Relaxed surfaces of NdInIr (P-62m)

Miller indices refer to the conventional cell with roughly a = 7.6 Å, c = 4.1 Å. A slab's termination, or an adsorbate's site, needn't be the most stable one. Unless it was free, the lattice is the bulk crystal's, which may come from another functional.

A (11-21) slab (9 In, 9 Ir and 9 Nd atoms), relaxed in RPBE with the first 15 atoms held:
27
Lattice="8.7221 0 0 -1.4349 8.6032 0 0 0 22.549" pbc="T T F"
Ir 3.977 1.089 6.82
Ir 0.42 4.102 6.82
Nd 6.298 3.156 6.888
Nd 2.077 6.731 6.888
In 7.466 6.318 7.13
In 5.003 8.403 7.13
Nd 0.953 1.126 7.457
In 3.057 3.609 7.748
Ir 4.867 5.746 7.942
Ir 7.287 1.738 9.322
Ir 0.516 7.474 9.322
Nd 4.31 0.88 9.578
Nd 0.159 4.396 9.578
In 5.604 4.027 10.029
In 3.05 6.191 10.029
Nd 6.219 7.342 10.178
In 1.126 1.329 10.633
Ir 2.977 3.515 10.913
Ir 7.206 5.14 12.166
Ir 3.884 7.953 12.166
Nd 6.97 2.001 12.273
Nd 0.827 7.204 12.273
Nd 4.353 5.14 12.922
In 3.598 1.612 12.965
In 0.998 3.814 12.965
Ir 0.853 1.007 13.3
In 6.404 7.561 13.569

A (11-21) slab with C added as an adsorbate (1 C, 9 In, 9 Ir and 9 Nd atoms), relaxed in RPBE with the first 14 atoms held:
28
Lattice="8.7221 0 0 -1.4349 8.6032 0 0 0 22.549" pbc="T T F"
In 6.369 7.519 6.451
Ir 0.819 0.967 6.685
In 3.555 1.626 7.092
In 1.019 3.774 7.092
Nd 4.319 5.098 7.173
Nd 6.949 1.995 7.744
Nd 0.824 7.182 7.744
Ir 7.178 5.113 7.878
Ir 3.862 7.921 7.878
In 1.099 1.298 9.33
Ir 2.926 3.455 9.322
Nd 6.26 7.391 9.835
In 5.604 4.027 10.02
In 3.05 6.191 10.02
Nd 4.249 0.871 10.506
Nd 0.161 4.334 10.507
Ir 7.228 1.754 10.751
Ir 0.541 7.418 10.751
In 3.175 3.747 12.004
Ir 4.969 5.867 12.13
Nd 0.81 0.956 12.491
In 7.601 6.166 12.965
In 4.829 8.513 12.966
Nd 6.223 3.169 13.223
Nd 2.102 6.659 13.223
Ir 3.646 1.447 13.533
Ir 0.829 3.833 13.534
C 2.22 2.619 13.983

A (11-21) slab with C added as an adsorbate (1 C, 9 In, 9 Ir and 9 Nd atoms), relaxed in RPBE with the first 14 atoms held:
28
Lattice="8.7221 0 0 -1.4349 8.6032 0 0 0 22.549" pbc="T T F"
In 6.369 7.519 6.451
Ir 0.819 0.967 6.685
In 3.555 1.626 7.092
In 1.019 3.774 7.092
Nd 4.319 5.098 7.173
Nd 6.949 1.995 7.744
Nd 0.824 7.182 7.744
Ir 7.178 5.113 7.878
Ir 3.862 7.921 7.878
In 1.099 1.298 9.33
Ir 2.926 3.455 9.322
Nd 6.26 7.391 9.835
In 5.604 4.027 10.02
In 3.05 6.191 10.02
Nd 0.143 4.421 10.347
Nd 4.297 0.893 10.409
Ir 7.301 1.766 10.693
Ir 0.537 7.419 10.77
Ir 4.928 5.82 12.09
In 3.03 3.726 12.269
Nd 0.968 1.136 12.6
In 5.033 8.488 12.841
In 7.478 6.408 12.913
Ir 3.976 1.139 13.161
Nd 6.193 3.166 13.201
Ir 0.51 4.384 13.313
Nd 2.195 6.895 13.263
C -0.135 2.942 14.119

A (11-21) slab (9 In, 9 Ir and 9 Nd atoms), relaxed in RPBE with the first 14 atoms held:
27
Lattice="8.7221 0 0 -1.4349 8.6032 0 0 0 22.549" pbc="T T F"
In 6.369 7.519 6.451
Ir 0.819 0.967 6.685
In 3.555 1.626 7.092
In 1.019 3.774 7.092
Nd 4.319 5.098 7.173
Nd 6.949 1.995 7.744
Nd 0.824 7.182 7.744
Ir 7.178 5.113 7.878
Ir 3.862 7.921 7.878
In 1.099 1.298 9.33
Ir 2.926 3.455 9.322
Nd 6.26 7.391 9.835
In 5.604 4.027 10.02
In 3.05 6.191 10.02
Nd 4.303 0.887 10.439
Nd 0.167 4.39 10.439
Ir 7.313 1.737 10.742
Ir 0.511 7.499 10.742
Ir 4.85 5.726 12.096
In 3.048 3.598 12.324
Nd 0.945 1.116 12.594
In 7.451 6.302 12.904
In 4.99 8.386 12.904
Ir 3.973 1.072 13.208
Nd 6.292 3.135 13.157
Ir 0.404 4.095 13.208
Nd 2.057 6.722 13.157
